Relaxed structures: P63/mmc WS2(0001) on R-3 CaSnO3(0001)

3 cells of WS2(0001) on 1 of CaSnO3(0001), with [01-10] along [1-210]; the film is strained by +0.3% and +0.3% in the plane and +0.4% along its normal. The learned potential PET-MAD placed the film on the substrate, for up to three pairs of terminations. DFT then relaxed up to 6 Å on each side of the interface, with the rest of the substrate held and the rest of the film rigid, and the same atoms of each slab alone.

The interface (8 Ca, 24 O, 24 S, 8 Sn and 12 W atoms), relaxed in r2SCAN+rVV10:
76
Lattice="5.5036 0 0 -2.7518 4.7662 0 0 0 57.6" pbc="T T F"
Ca -2.751 4.766 7.256
O 3.435 0.041 7.923
O 1.07 1.768 7.926
O 3.75 2.955 7.926
Sn 0.001 3.176 8.947
Sn 2.752 1.588 9.162
O -0.977 1.83 10.232
O 1.655 3.001 10.233
O -0.673 4.697 10.235
Ca -2.75 4.765 11.183
Ca 0 3.178 12.061
O 3.876 0.171 12.998
O 0.962 1.324 12.998
O 3.418 3.271 12.998
Sn 2.752 1.589 13.971
Sn 0 0 14.352
O 1.79 0.264 15.325
O 4.38 1.418 15.325
O 2.086 3.084 15.325
Ca 0 3.178 16.262
Ca 2.752 1.589 17.145
O 0.666 1.683 18.082
O -1.628 3.348 18.082
O 0.962 4.502 18.082
Sn 0 0 19.056
Sn 0 3.178 19.436
O -0.666 1.495 20.41
O 1.79 3.442 20.41
O -1.124 4.596 20.41
Ca 2.752 1.589 21.354
Ca 0.002 0 22.22
O 3.442 0.066 23.194
O 1.093 1.754 23.194
O 3.729 2.946 23.194
Sn 0.004 3.177 24.267
Sn 2.756 1.589 24.476
O -1.008 1.836 25.506
O 1.671 2.971 25.506
O -0.65 4.725 25.506
Ca 0.005 0 26.087
S 0.941 1.595 28.567
S -1.81 3.169 28.567
S 0.928 4.765 28.568
W 2.772 1.588 30.127
W 0.02 3.176 30.126
W -2.732 4.765 30.133
S 0.938 1.589 31.689
S -1.814 3.175 31.689
S 0.936 4.765 31.689
S -0.893 1.587 34.883
S 1.859 3.176 34.883
S -0.893 4.765 34.883
W 2.775 1.588 36.443
W 0.023 3.176 36.443
W -2.729 4.765 36.443
S -0.894 1.588 38.004
S 1.858 3.176 38.004
S -0.894 4.765 38.004
S 2.773 1.587 41.115
S 0.021 3.176 41.115
S -2.731 4.765 41.115
W -0.895 1.587 42.674
W 1.856 3.175 42.674
W -0.895 4.764 42.674
S 2.774 1.586 44.234
S 0.022 3.175 44.234
S -2.73 4.764 44.234
S -0.893 1.587 47.286
S 1.858 3.175 47.286
S -0.893 4.764 47.286
W 2.774 1.586 48.845
W 0.022 3.175 48.845
W -2.73 4.763 48.845
S -0.893 1.586 50.404
S 1.859 3.175 50.404
S -0.893 4.763 50.404

The strained slab of P63/mmc WS2(0001) alone (24 S and 12 W atoms), relaxed in r2SCAN+rVV10:
36
Lattice="5.5036 0 0 -2.7518 4.7662 0 0 0 35.84" pbc="T T F"
S 0.957 1.587 7.039
S -1.794 3.175 7.039
S 0.957 4.764 7.039
W 2.792 1.586 8.598
W 0.04 3.175 8.598
W -2.712 4.764 8.598
S 0.958 1.586 10.155
S -1.795 3.175 10.155
S 0.958 4.764 10.155
S -0.879 1.588 13.222
S 1.873 3.177 13.222
S -0.879 4.765 13.222
W 0.037 0 14.781
W 2.789 1.588 14.781
W 0.037 3.177 14.781
S -0.879 1.588 16.342
S 1.872 3.177 16.342
S -0.879 4.766 16.342
S 2.787 1.588 19.453
S 0.035 3.177 19.453
S -2.716 4.765 19.453
W -0.881 1.587 21.012
W 1.871 3.176 21.012
W -0.881 4.765 21.012
S 2.788 1.587 22.572
S 0.036 3.176 22.572
S -2.716 4.764 22.572
S -0.879 1.587 25.624
S 1.873 3.176 25.624
S -0.879 4.765 25.624
W 2.788 1.586 27.183
W 0.036 3.175 27.183
W -2.716 4.764 27.183
S -0.879 1.587 28.742
S 1.873 3.175 28.742
S -0.879 4.764 28.742
